Relaxed structures from a DFT study of SiCH2CHCH2 adsorbed on Si-terminated CoSi2(111)

They can include metastable forms and reference structures, such as a clean host or a free molecule. Learned potentials proposed many of the starting structures, and made any amorphous part.

A slab (C3Co36H5Si73), relaxed in rev-vdW-DF2 with the first 54 atoms held:
117
Lattice="11.3475 0 0 -5.6737 9.8272 0 0 0 27.5" pbc="T T F"
Si 0 2.184 6
Si 3.783 2.184 6
Si 7.565 2.184 6
Si -1.891 5.46 6
Si 1.891 5.46 6
Si 5.674 5.46 6
Si -3.782 8.735 6
Si 0 8.735 6
Si 3.783 8.735 6
Co 1.891 1.092 6.772
Co 5.674 1.092 6.772
Co 9.456 1.092 6.772
Co 0 4.368 6.772
Co 3.783 4.368 6.772
Co 7.565 4.368 6.772
Co -1.891 7.643 6.772
Co 1.891 7.643 6.772
Co 5.674 7.643 6.772
Si 0 0 7.544
Si 3.783 0 7.544
Si 7.565 0 7.544
Si -1.891 3.276 7.544
Si 1.891 3.276 7.544
Si 5.674 3.276 7.544
Si -3.783 6.552 7.544
Si 0 6.552 7.544
Si 3.783 6.552 7.544
Si 1.891 1.092 9.088
Si 5.674 1.092 9.088
Si 9.456 1.092 9.088
Si 0 4.368 9.088
Si 3.783 4.368 9.088
Si 7.565 4.368 9.088
Si -1.891 7.643 9.088
Si 1.891 7.643 9.088
Si 5.674 7.643 9.088
Co 0 0 9.861
Co 3.783 0 9.861
Co 7.565 0 9.861
Co -1.891 3.276 9.861
Co 1.891 3.276 9.861
Co 5.674 3.276 9.861
Co -3.783 6.552 9.861
Co 0 6.552 9.861
Co 3.783 6.552 9.861
Si 0 2.184 10.633
Si 3.783 2.184 10.633
Si 7.565 2.184 10.633
Si -1.891 5.46 10.633
Si 1.891 5.46 10.633
Si 5.674 5.46 10.633
Si -3.782 8.735 10.633
Si 0 8.735 10.633
Si 3.783 8.735 10.633
Si 5.694 3.244 12.199
Si -1.879 3.27 12.177
Si 1.917 3.268 12.177
Si -3.75 6.547 12.198
Si 0.021 6.542 12.187
Si 3.792 6.546 12.197
Si -5.654 9.814 12.179
Si -1.867 9.813 12.187
Si 1.91 9.813 12.185
Co 0.017 2.179 12.883
Co 5.694 5.442 12.917
Co 0.021 8.723 12.938
Co 3.786 2.164 12.957
Co 7.598 2.162 12.958
Co -1.86 5.444 12.956
Co 1.899 5.442 12.959
Co -3.765 8.742 12.955
Co 3.801 8.74 12.956
Si 1.903 1.083 13.747
Si 5.688 1.078 13.717
Si 9.472 1.081 13.749
Si 0.015 4.367 13.747
Si 3.799 4.357 13.718
Si 7.581 4.357 13.716
Si -1.873 7.638 13.716
Si 1.904 7.638 13.719
Si 5.688 7.631 13.706
Si 0.009 2.186 15.057
Si 5.684 5.445 15.216
Si 3.77 2.157 15.269
Si 7.599 2.155 15.269
Si -1.858 5.447 15.267
Si 1.879 5.447 15.27
Si 0.012 8.729 15.26
Si -3.773 8.755 15.269
Si 3.793 8.753 15.269
Co 5.683 1.089 16.023
Co 3.821 4.375 16.027
Co 7.546 4.374 16.026
Co -1.887 7.638 16.021
Co 1.905 7.639 16.024
Co 5.684 7.597 16.004
Co 1.783 1.143 16.146
Co 0.008 4.252 16.149
Co 9.584 1.143 16.153
Si 3.775 0.001 16.71
Si 7.584 0.002 16.713
Si 2.031 3.346 16.746
Si 5.679 3.268 16.689
Si 9.332 3.347 16.746
Si -3.778 6.548 16.682
Si 0.006 6.545 16.709
Si 3.79 6.548 16.683
Si 5.68 9.649 16.777
Si 0.012 2.206 17.552
C -0.006 1.955 19.471
H 4.326 9.354 19.559
C 0.501 0.585 19.717
C 5.413 9.3 19.668
H 1.586 0.477 19.819
H -1.051 2.087 19.788
H 5.85 8.309 19.788
H 0.62 2.737 19.923

A slab (C3Co36H5Si73), relaxed in rev-vdW-DF2 with the first 54 atoms held:
117
Lattice="11.3475 0 0 -5.6737 9.8272 0 0 0 27.5" pbc="T T F"
Si 0 2.184 6
Si 3.783 2.184 6
Si 7.565 2.184 6
Si -1.891 5.46 6
Si 1.891 5.46 6
Si 5.674 5.46 6
Si -3.782 8.735 6
Si 0 8.735 6
Si 3.783 8.735 6
Co 1.891 1.092 6.772
Co 5.674 1.092 6.772
Co 9.456 1.092 6.772
Co 0 4.368 6.772
Co 3.783 4.368 6.772
Co 7.565 4.368 6.772
Co -1.891 7.643 6.772
Co 1.891 7.643 6.772
Co 5.674 7.643 6.772
Si 0 0 7.544
Si 3.783 0 7.544
Si 7.565 0 7.544
Si -1.891 3.276 7.544
Si 1.891 3.276 7.544
Si 5.674 3.276 7.544
Si -3.783 6.552 7.544
Si 0 6.552 7.544
Si 3.783 6.552 7.544
Si 1.891 1.092 9.088
Si 5.674 1.092 9.088
Si 9.456 1.092 9.088
Si 0 4.368 9.088
Si 3.783 4.368 9.088
Si 7.565 4.368 9.088
Si -1.891 7.643 9.088
Si 1.891 7.643 9.088
Si 5.674 7.643 9.088
Co 0 0 9.861
Co 3.783 0 9.861
Co 7.565 0 9.861
Co -1.891 3.276 9.861
Co 1.891 3.276 9.861
Co 5.674 3.276 9.861
Co -3.783 6.552 9.861
Co 0 6.552 9.861
Co 3.783 6.552 9.861
Si 0 2.184 10.633
Si 3.783 2.184 10.633
Si 7.565 2.184 10.633
Si -1.891 5.46 10.633
Si 1.891 5.46 10.633
Si 5.674 5.46 10.633
Si -3.782 8.735 10.633
Si 0 8.735 10.633
Si 3.783 8.735 10.633
Si 1.91 3.244 12.198
Si -1.865 3.269 12.177
Si 5.686 3.27 12.177
Si -3.762 6.542 12.187
Si 0.01 6.546 12.197
Si 3.814 6.548 12.198
Si -5.65 9.814 12.187
Si -1.873 9.814 12.186
Si 1.911 9.814 12.179
Co 7.583 2.179 12.883
Co 1.912 5.442 12.917
Co -3.763 8.723 12.938
Co 0.002 2.163 12.959
Co 3.814 2.163 12.956
Co -1.883 5.443 12.958
Co 5.704 5.444 12.956
Co 0.019 8.74 12.956
Co 3.8 8.742 12.955
Si 1.906 1.078 13.717
Si 5.689 1.082 13.746
Si 0.016 4.358 13.718
Si 3.798 4.356 13.716
Si 7.58 4.367 13.747
Si -1.879 7.638 13.718
Si 1.906 7.631 13.705
Si 5.691 7.638 13.717
Si 9.467 1.083 13.75
Si 7.572 2.187 15.057
Si 1.903 5.445 15.216
Si -0.014 2.157 15.271
Si 3.814 2.157 15.267
Si -1.904 5.447 15.269
Si 5.707 5.447 15.268
Si -3.772 8.729 15.26
Si 0.009 8.753 15.269
Si 3.791 8.755 15.268
Co 1.899 1.089 16.023
Co 0.039 4.375 16.026
Co 3.764 4.374 16.026
Co -1.88 7.638 16.023
Co 1.9 7.597 16.004
Co 5.677 7.64 16.022
Co 5.797 1.143 16.144
Co 7.573 4.252 16.149
Co 9.343 1.144 16.155
Si 3.801 0.002 16.71
Si 11.338 0.002 16.713
Si 1.898 3.268 16.689
Si 5.549 3.343 16.747
Si -1.752 3.351 16.746
Si -3.778 6.546 16.709
Si 0.007 6.548 16.683
Si 3.786 6.548 16.683
Si 1.894 9.649 16.777
Si 7.574 2.207 17.551
C 7.583 1.954 19.47
H 3.256 9.355 19.55
C 7.08 0.582 19.712
C 2.169 9.299 19.658
H 5.995 0.471 19.813
H 8.627 2.089 19.79
H 1.735 8.306 19.776
H 6.953 2.733 19.922

A slab (C3Co36H5Si73), relaxed in rev-vdW-DF2 with the first 54 atoms held:
117
Lattice="11.3475 0 0 -5.6737 9.8272 0 0 0 27.5" pbc="T T F"
Si 0 2.184 6
Si 3.783 2.184 6
Si 7.565 2.184 6
Si -1.891 5.46 6
Si 1.891 5.46 6
Si 5.674 5.46 6
Si -3.782 8.735 6
Si 0 8.735 6
Si 3.783 8.735 6
Co 1.891 1.092 6.772
Co 5.674 1.092 6.772
Co 9.456 1.092 6.772
Co 0 4.368 6.772
Co 3.783 4.368 6.772
Co 7.565 4.368 6.772
Co -1.891 7.643 6.772
Co 1.891 7.643 6.772
Co 5.674 7.643 6.772
Si 0 0 7.544
Si 3.783 0 7.544
Si 7.565 0 7.544
Si -1.891 3.276 7.544
Si 1.891 3.276 7.544
Si 5.674 3.276 7.544
Si -3.783 6.552 7.544
Si 0 6.552 7.544
Si 3.783 6.552 7.544
Si 1.891 1.092 9.088
Si 5.674 1.092 9.088
Si 9.456 1.092 9.088
Si 0 4.368 9.088
Si 3.783 4.368 9.088
Si 7.565 4.368 9.088
Si -1.891 7.643 9.088
Si 1.891 7.643 9.088
Si 5.674 7.643 9.088
Co 0 0 9.861
Co 3.783 0 9.861
Co 7.565 0 9.861
Co -1.891 3.276 9.861
Co 1.891 3.276 9.861
Co 5.674 3.276 9.861
Co -3.783 6.552 9.861
Co 0 6.552 9.861
Co 3.783 6.552 9.861
Si 0 2.184 10.633
Si 3.783 2.184 10.633
Si 7.565 2.184 10.633
Si -1.891 5.46 10.633
Si 1.891 5.46 10.633
Si 5.674 5.46 10.633
Si -3.782 8.735 10.633
Si 0 8.735 10.633
Si 3.783 8.735 10.633
Si 3.819 0 12.198
Si -1.873 3.263 12.187
Si 1.91 3.256 12.176
Si 5.697 3.262 12.187
Si -3.763 6.526 12.198
Si 0.011 6.544 12.177
Si 3.804 6.541 12.179
Si -5.664 9.822 12.197
Si 1.912 9.818 12.186
Co 7.585 2.173 12.938
Co 1.904 5.446 12.883
Co -3.758 8.726 12.917
Co 0.018 2.185 12.958
Co 3.801 2.192 12.959
Co -1.862 5.441 12.956
Co 5.676 5.44 12.955
Co 0.034 8.719 12.956
Co 3.788 8.716 12.956
Si 1.908 1.083 13.718
Si 5.692 1.086 13.717
Si 9.467 1.084 13.718
Si 0.008 4.356 13.747
Si 7.578 4.356 13.717
Si -1.874 7.636 13.716
Si 1.907 7.636 13.746
Si 5.692 7.637 13.705
Si 3.795 4.363 13.75
Si 1.892 5.452 15.057
Si -3.765 8.732 15.216
Si 0.004 2.201 15.269
Si 3.799 2.21 15.271
Si 7.575 2.178 15.26
Si -1.864 5.437 15.268
Si 5.661 5.443 15.268
Si 0.039 8.722 15.267
Si 3.771 8.718 15.269
Co 1.904 1.054 16.026
Co 5.679 1.087 16.023
Co 9.466 1.084 16.023
Co 7.569 4.367 16.022
Co -1.906 7.656 16.026
Co 5.718 7.659 16.004
Co 0.104 4.418 16.149
Co 1.908 7.512 16.144
Co 3.681 4.44 16.155
Si 1.895 3.118 16.745
Si -1.884 3.275 16.709
Si 5.667 3.283 16.713
Si -3.778 6.55 16.683
Si -0.121 6.626 16.747
Si -5.668 9.823 16.683
Si -1.882 9.825 16.689
Si 1.898 9.81 16.71
Si 3.937 6.639 16.777
Si 1.875 5.441 17.551
C 2.097 5.559 19.47
H 4.873 5.615 19.546
C 4.375 6.582 19.655
C 3.031 6.683 19.711
H 2.504 4.588 19.791
H 5.014 7.457 19.773
H 2.581 7.677 19.813
H 1.107 5.713 19.92

A slab (C3Co36H5Si73), relaxed in rev-vdW-DF2 with the first 54 atoms held:
117
Lattice="11.3475 0 0 -5.6737 9.8272 0 0 0 27.5" pbc="T T F"
Si 0 2.184 6
Si 3.783 2.184 6
Si 7.565 2.184 6
Si -1.891 5.46 6
Si 1.891 5.46 6
Si 5.674 5.46 6
Si -3.782 8.735 6
Si 0 8.735 6
Si 3.783 8.735 6
Co 1.891 1.092 6.772
Co 5.674 1.092 6.772
Co 9.456 1.092 6.772
Co 0 4.368 6.772
Co 3.783 4.368 6.772
Co 7.565 4.368 6.772
Co -1.891 7.643 6.772
Co 1.891 7.643 6.772
Co 5.674 7.643 6.772
Si 0 0 7.544
Si 3.783 0 7.544
Si 7.565 0 7.544
Si -1.891 3.276 7.544
Si 1.891 3.276 7.544
Si 5.674 3.276 7.544
Si -3.783 6.552 7.544
Si 0 6.552 7.544
Si 3.783 6.552 7.544
Si 1.891 1.092 9.088
Si 5.674 1.092 9.088
Si 9.456 1.092 9.088
Si 0 4.368 9.088
Si 3.783 4.368 9.088
Si 7.565 4.368 9.088
Si -1.891 7.643 9.088
Si 1.891 7.643 9.088
Si 5.674 7.643 9.088
Co 0 0 9.861
Co 3.783 0 9.861
Co 7.565 0 9.861
Co -1.891 3.276 9.861
Co 1.891 3.276 9.861
Co 5.674 3.276 9.861
Co -3.783 6.552 9.861
Co 0 6.552 9.861
Co 3.783 6.552 9.861
Si 0 2.184 10.633
Si 3.783 2.184 10.633
Si 7.565 2.184 10.633
Si -1.891 5.46 10.633
Si 1.891 5.46 10.633
Si 5.674 5.46 10.633
Si -3.782 8.735 10.633
Si 0 8.735 10.633
Si 3.783 8.735 10.633
Si -1.87 3.267 12.186
Si 1.901 3.27 12.197
Si 5.71 3.275 12.198
Si -3.759 6.537 12.187
Si 0.019 6.538 12.187
Si 3.802 6.532 12.176
Si -5.652 9.816 12.179
Si -1.872 9.801 12.198
Si 1.903 9.82 12.177
Co 3.807 2.175 12.916
Co -1.871 5.448 12.938
Co 3.795 8.722 12.883
Co 0.006 2.165 12.956
Co 7.599 2.167 12.956
Co 1.91 5.461 12.958
Co 5.693 5.468 12.959
Co -3.78 8.716 12.955
Co 0.029 8.717 12.956
Si 1.91 1.085 13.705
Si 5.691 1.084 13.716
Si 9.473 1.084 13.746
Si 0.011 4.36 13.718
Si 3.799 4.359 13.718
Si 7.584 4.362 13.717
Si -1.878 7.631 13.717
Si 1.9 7.631 13.747
Si 5.687 7.638 13.75
Si 3.784 8.728 15.057
Si 3.801 2.181 15.216
Si -0.011 2.167 15.269
Si 7.604 2.17 15.267
Si -1.88 5.453 15.26
Si 1.896 5.476 15.269
Si 5.69 5.486 15.271
Si -3.795 8.718 15.268
Si 0.028 8.713 15.268
Co 1.936 1.107 16.004
Co 5.659 1.104 16.026
Co 3.796 4.33 16.026
Co 0.01 4.36 16.023
Co 7.571 4.363 16.023
Co -1.886 7.643 16.022
Co 9.474 0.96 16.144
Co 1.996 7.694 16.149
Co 5.573 7.715 16.155
Si 7.445 0.074 16.747
Si 1.897 3.271 16.683
Si 5.683 3.274 16.689
Si 9.464 3.259 16.71
Si 3.787 6.393 16.745
Si 0.008 6.55 16.709
Si 7.559 6.558 16.713
Si -1.887 9.826 16.683
Si 0.155 0.087 16.777
Si 3.768 8.716 17.551
C 3.992 8.835 19.47
H -4.581 8.891 19.543
C 0.596 0.032 19.651
C 10.599 0.133 19.709
H 1.235 0.908 19.767
H 10.149 1.127 19.81
H 4.402 7.865 19.79
H 3.003 8.987 19.923

A slab (C3Co36H5Si73), relaxed in rev-vdW-DF2 with the first 54 atoms held:
117
Lattice="11.3475 0 0 -5.6737 9.8272 0 0 0 27.5" pbc="T T F"
Si 0 2.184 6
Si 3.783 2.184 6
Si 7.565 2.184 6
Si -1.891 5.46 6
Si 1.891 5.46 6
Si 5.674 5.46 6
Si -3.782 8.735 6
Si 0 8.735 6
Si 3.783 8.735 6
Co 1.891 1.092 6.772
Co 5.674 1.092 6.772
Co 9.456 1.092 6.772
Co 0 4.368 6.772
Co 3.783 4.368 6.772
Co 7.565 4.368 6.772
Co -1.891 7.643 6.772
Co 1.891 7.643 6.772
Co 5.674 7.643 6.772
Si 0 0 7.544
Si 3.783 0 7.544
Si 7.565 0 7.544
Si -1.891 3.276 7.544
Si 1.891 3.276 7.544
Si 5.674 3.276 7.544
Si -3.783 6.552 7.544
Si 0 6.552 7.544
Si 3.783 6.552 7.544
Si 1.891 1.092 9.088
Si 5.674 1.092 9.088
Si 9.456 1.092 9.088
Si 0 4.368 9.088
Si 3.783 4.368 9.088
Si 7.565 4.368 9.088
Si -1.891 7.643 9.088
Si 1.891 7.643 9.088
Si 5.674 7.643 9.088
Co 0 0 9.861
Co 3.783 0 9.861
Co 7.565 0 9.861
Co -1.891 3.276 9.861
Co 1.891 3.276 9.861
Co 5.674 3.276 9.861
Co -3.783 6.552 9.861
Co 0 6.552 9.861
Co 3.783 6.552 9.861
Si 0 2.184 10.633
Si 3.783 2.184 10.633
Si 7.565 2.184 10.633
Si -1.891 5.46 10.633
Si 1.891 5.46 10.633
Si 5.674 5.46 10.633
Si -3.782 8.735 10.633
Si 0 8.735 10.633
Si 3.783 8.735 10.633
Si -1.863 3.26 12.195
Si 1.916 3.267 12.179
Si 5.699 3.258 12.173
Si -3.752 6.519 12.19
Si 0.017 6.541 12.192
Si 3.795 6.532 12.179
Si -5.642 9.82 12.194
Si -1.863 9.799 12.186
Si 1.918 9.811 12.191
Co 3.812 2.151 12.924
Co 7.588 2.169 12.945
Co -1.865 5.439 12.949
Co 5.7 5.446 12.938
Co -3.755 8.703 12.928
Co 0.024 8.728 12.945
Co 3.81 8.725 12.946
Co 0.029 2.184 12.975
Co 1.886 5.456 12.957
Si 3.794 4.349 13.637
Si 1.917 1.07 13.667
Si 5.694 1.088 13.725
Si 9.476 1.084 13.712
Si 7.576 4.357 13.711
Si -1.865 7.626 13.721
Si 1.914 7.636 13.72
Si 5.69 7.622 13.694
Si 0.011 4.362 13.772
Si 3.811 2.152 15.236
Si 7.574 2.163 15.249
Si -3.764 8.682 15.23
Si 0.025 8.765 15.247
Si 0.014 2.217 15.303
Si -1.889 5.441 15.259
Si 5.624 5.404 15.261
Si 1.876 5.452 15.273
Si 3.792 8.732 15.256
Co 1.906 1.029 15.941
Co 3.693 4.301 15.917
Co 9.474 1.085 16.024
Co 7.548 4.357 16.013
Co -1.86 7.623 16.042
Co 1.917 7.639 16.03
Co 5.673 7.602 15.989
Co 5.683 1.121 16.056
Co -0.028 4.412 16.181
Si 5.69 9.786 16.621
Si 1.893 3.165 16.692
Si 9.403 3.259 16.654
Si -3.778 6.545 16.652
Si 0.033 6.601 16.683
Si -1.89 9.814 16.671
Si 1.89 9.824 16.691
Si 3.802 6.561 16.815
Si 5.682 3.3 16.851
Si 4.093 4.593 18.142
C 0.499 4.731 18.253
C 1.459 3.556 18.518
H 1.02 5.671 18.527
H 0.894 2.709 18.944
H -0.42 4.678 18.853
C 2.732 3.865 19.31
H 3.159 2.932 19.72
H 2.554 4.544 20.162
